Relaxed surfaces of Au26HgNiTl14P24As4 (Pm)

Miller indices refer to the conventional cell with roughly a = 6.0 Å, b = 11.3 Å, c = 23.3 Å, beta = 106.0°. A slab's termination, or an adsorbate's site, needn't be the most stable one. Unless it was free, the lattice is the bulk crystal's, which may come from another functional.

A (001) slab (4 As, 26 Au, 1 Hg, 1 Ni, 24 P and 14 Tl atoms), relaxed in r2SCAN with the first 53 atoms held:
70
Lattice="5.9704 0 0 0 11.307 0 0 0 36.9611" pbc="T T F"
Tl 2.491 0 10.325
Tl 3.002 5.654 10.509
P 0.044 3.329 11.519
Au 5.79 5.654 11.481
P 0.044 7.978 11.519
Au 2.258 2.839 12.154
Au 2.258 8.468 12.154
P 4.473 2.34 12.787
P 4.473 8.967 12.787
Au 4.674 0 12.859
Tl 1.558 0 13.539
Tl 2.075 5.654 13.768
Au 4.877 5.654 14.616
P 5.084 3.322 14.677
P 5.084 7.985 14.677
Au 1.331 2.831 15.301
Au 1.331 8.476 15.301
P 3.543 2.335 15.934
P 3.543 8.972 15.934
Au 3.754 0 15.979
Tl 0.619 0 16.699
Tl 1.126 5.654 16.961
P 4.151 3.319 17.824
Au 3.942 5.654 17.751
P 4.151 7.988 17.824
Au 0.399 2.835 18.446
Au 0.399 8.472 18.446
Au 2.816 0 19.149
P 2.61 2.337 19.086
P 2.61 8.97 19.086
Tl 5.654 0 19.841
Tl 0.194 5.654 20.132
Au 3.006 5.654 20.943
P 3.214 3.316 20.978
P 3.214 7.991 20.978
Au 5.438 2.831 21.583
Au 5.438 8.476 21.583
P 1.674 2.339 22.242
P 1.674 8.968 22.242
Au 1.866 0 22.332
Tl 4.716 0 23.007
Tl 5.214 5.654 23.326
P 2.277 3.316 24.139
P 2.277 7.991 24.139
Au 2.075 5.654 24.164
Au 4.505 2.806 24.729
Au 4.505 8.501 24.729
Au 0.999 0 25.377
P 0.751 2.352 25.414
P 0.751 8.955 25.414
Tl 3.841 0 26.286
Tl 4.448 5.654 26.602
Ni 1.136 5.654 26.84
Tl 4.073 5.654 7.341
As 0.989 3.179 8.04
As 0.989 8.128 8.04
Au 0.836 5.654 8.369
Au 3.205 2.883 9.098
Au 3.205 8.424 9.098
P 5.458 2.367 9.613
P 5.458 8.94 9.613
Au 5.564 0 9.845
P 1.274 3.496 27.235
P 1.274 7.811 27.235
Au 3.51 2.865 27.782
Au 3.51 8.442 27.782
Hg 0.154 0 28.419
As 5.767 2.579 28.803
As 5.767 8.728 28.803
Tl 3.015 0 29.463

A (001) slab (4 As, 26 Au, 1 Hg, 1 Ni, 24 P and 14 Tl atoms), relaxed in r2SCAN with the first 60 atoms held:
70
Lattice="5.9704 0 0 0 11.307 0 0 0 36.9611" pbc="T T F"
Tl 4.073 5.654 6.091
As 0.989 3.179 6.79
As 0.989 8.128 6.79
Au 0.836 5.654 7.119
Au 3.205 2.883 7.848
Au 3.205 8.424 7.848
P 5.458 2.367 8.363
P 5.458 8.94 8.363
Au 5.564 0 8.595
Tl 2.491 0 9.075
Tl 3.002 5.654 9.259
Au 5.79 5.654 10.231
P 0.044 3.329 10.269
P 0.044 7.978 10.269
Au 2.258 2.839 10.904
Au 2.258 8.468 10.904
P 4.473 2.34 11.537
P 4.473 8.967 11.537
Au 4.674 0 11.609
Tl 1.558 0 12.289
Tl 2.075 5.654 12.518
P 5.084 3.322 13.427
Au 4.877 5.654 13.366
P 5.084 7.985 13.427
Au 1.331 2.831 14.051
Au 1.331 8.476 14.051
Au 3.754 0 14.729
P 3.543 2.335 14.684
P 3.543 8.972 14.684
Tl 0.619 0 15.449
Tl 1.126 5.654 15.711
Au 3.942 5.654 16.501
P 4.151 3.319 16.574
P 4.151 7.988 16.574
Au 0.399 2.835 17.196
Au 0.399 8.472 17.196
P 2.61 2.337 17.836
P 2.61 8.97 17.836
Au 2.816 0 17.899
Tl 5.654 0 18.591
Tl 0.194 5.654 18.882
P 3.214 3.316 19.728
Au 3.006 5.654 19.693
P 3.214 7.991 19.728
Au 5.438 2.831 20.333
Au 5.438 8.476 20.333
P 1.674 2.339 20.992
P 1.674 8.968 20.992
Au 1.866 0 21.082
Tl 4.716 0 21.757
Tl 5.214 5.654 22.076
P 2.277 3.316 22.889
Au 2.075 5.654 22.914
P 2.277 7.991 22.889
Au 4.505 2.806 23.479
Au 4.505 8.501 23.479
Au 0.999 0 24.127
P 0.751 2.352 24.164
P 0.751 8.955 24.164
Tl 3.841 0 25.036
Ni 1.272 5.654 25.619
Tl 4.555 5.654 25.656
P 1.329 3.483 25.988
P 1.329 7.824 25.988
Au 3.562 2.838 26.539
Au 3.562 8.469 26.539
Hg 0.197 0 27.173
As 5.823 2.578 27.567
As 5.823 8.729 27.567
Tl 3.064 0 28.242

A (001) slab with H added as an adsorbate (4 As, 26 Au, 1 H, 1 Hg, 1 Ni, 24 P and 14 Tl atoms), relaxed in r2SCAN with the first 60 atoms held:
71
Lattice="5.9704 0 0 0 11.307 0 0 0 36.9611" pbc="T T F"
Tl 4.073 5.654 6.091
As 0.989 3.179 6.79
As 0.989 8.128 6.79
Au 0.836 5.654 7.119
Au 3.205 2.883 7.848
Au 3.205 8.424 7.848
P 5.458 2.367 8.363
P 5.458 8.94 8.363
Au 5.564 0 8.595
Tl 2.491 0 9.075
Tl 3.002 5.654 9.259
Au 5.79 5.654 10.231
P 0.044 3.329 10.269
P 0.044 7.978 10.269
Au 2.258 2.839 10.904
Au 2.258 8.468 10.904
P 4.473 2.34 11.537
P 4.473 8.967 11.537
Au 4.674 0 11.609
Tl 1.558 0 12.289
Tl 2.075 5.654 12.518
P 5.084 3.322 13.427
Au 4.877 5.654 13.366
P 5.084 7.985 13.427
Au 1.331 2.831 14.051
Au 1.331 8.476 14.051
Au 3.754 0 14.729
P 3.543 2.335 14.684
P 3.543 8.972 14.684
Tl 0.619 0 15.449
Tl 1.126 5.654 15.711
Au 3.942 5.654 16.501
P 4.151 3.319 16.574
P 4.151 7.988 16.574
Au 0.399 2.835 17.196
Au 0.399 8.472 17.196
P 2.61 2.337 17.836
P 2.61 8.97 17.836
Au 2.816 0 17.899
Tl 5.654 0 18.591
Tl 0.194 5.654 18.882
P 3.214 3.316 19.728
Au 3.006 5.654 19.693
P 3.214 7.991 19.728
Au 5.438 2.831 20.333
Au 5.438 8.476 20.333
P 1.674 2.339 20.992
P 1.674 8.968 20.992
Au 1.866 0 21.082
Tl 4.716 0 21.757
Tl 5.214 5.654 22.076
P 2.277 3.316 22.889
Au 2.075 5.654 22.914
P 2.277 7.991 22.889
Au 4.505 2.806 23.479
Au 4.505 8.501 23.479
Au 0.999 0 24.127
P 0.751 2.352 24.164
P 0.751 8.955 24.164
Tl 3.841 0 25.036
Tl 4.562 5.574 25.612
Ni 1.338 5.624 25.691
P 1.376 3.44 25.993
P 1.404 7.806 25.959
Au 3.617 2.842 26.517
Au 3.651 8.429 26.463
Hg 0.221 0.041 27.142
H 1.197 5.622 27.138
As 5.907 8.703 27.54
As 5.852 2.584 27.576
Tl 2.577 9.872 28.722

A (001) slab (4 As, 26 Au, 1 Hg, 1 Ni, 24 P and 14 Tl atoms), relaxed in r2SCAN with the first 60 atoms held:
70
Lattice="5.9704 0 0 0 11.307 0 0 0 36.9611" pbc="T T F"
Tl 4.073 5.654 6.091
As 0.989 3.179 6.79
As 0.989 8.128 6.79
Au 0.836 5.654 7.119
Au 3.205 2.883 7.848
Au 3.205 8.424 7.848
P 5.458 2.367 8.363
P 5.458 8.94 8.363
Au 5.564 0 8.595
Tl 2.491 0 9.075
Tl 3.002 5.654 9.259
Au 5.79 5.654 10.231
P 0.044 3.329 10.269
P 0.044 7.978 10.269
Au 2.258 2.839 10.904
Au 2.258 8.468 10.904
P 4.473 2.34 11.537
P 4.473 8.967 11.537
Au 4.674 0 11.609
Tl 1.558 0 12.289
Tl 2.075 5.654 12.518
P 5.084 3.322 13.427
Au 4.877 5.654 13.366
P 5.084 7.985 13.427
Au 1.331 2.831 14.051
Au 1.331 8.476 14.051
Au 3.754 0 14.729
P 3.543 2.335 14.684
P 3.543 8.972 14.684
Tl 0.619 0 15.449
Tl 1.126 5.654 15.711
Au 3.942 5.654 16.501
P 4.151 3.319 16.574
P 4.151 7.988 16.574
Au 0.399 2.835 17.196
Au 0.399 8.472 17.196
P 2.61 2.337 17.836
P 2.61 8.97 17.836
Au 2.816 0 17.899
Tl 5.654 0 18.591
Tl 0.194 5.654 18.882
P 3.214 3.316 19.728
Au 3.006 5.654 19.693
P 3.214 7.991 19.728
Au 5.438 2.831 20.333
Au 5.438 8.476 20.333
P 1.674 2.339 20.992
P 1.674 8.968 20.992
Au 1.866 0 21.082
Tl 4.716 0 21.757
Tl 5.214 5.654 22.076
P 2.277 3.316 22.889
Au 2.075 5.654 22.914
P 2.277 7.991 22.889
Au 4.505 2.806 23.479
Au 4.505 8.501 23.479
Au 0.999 0 24.127
P 0.751 2.352 24.164
P 0.751 8.955 24.164
Tl 3.841 0 25.036
Ni 1.296 5.629 25.607
Tl 4.588 5.583 25.616
P 1.333 3.463 25.992
P 1.362 7.783 25.96
Au 3.573 2.862 26.513
Au 3.61 8.407 26.466
Hg 0.153 0.045 27.165
As 5.868 8.698 27.537
As 5.807 2.597 27.566
Tl 2.572 9.957 28.663
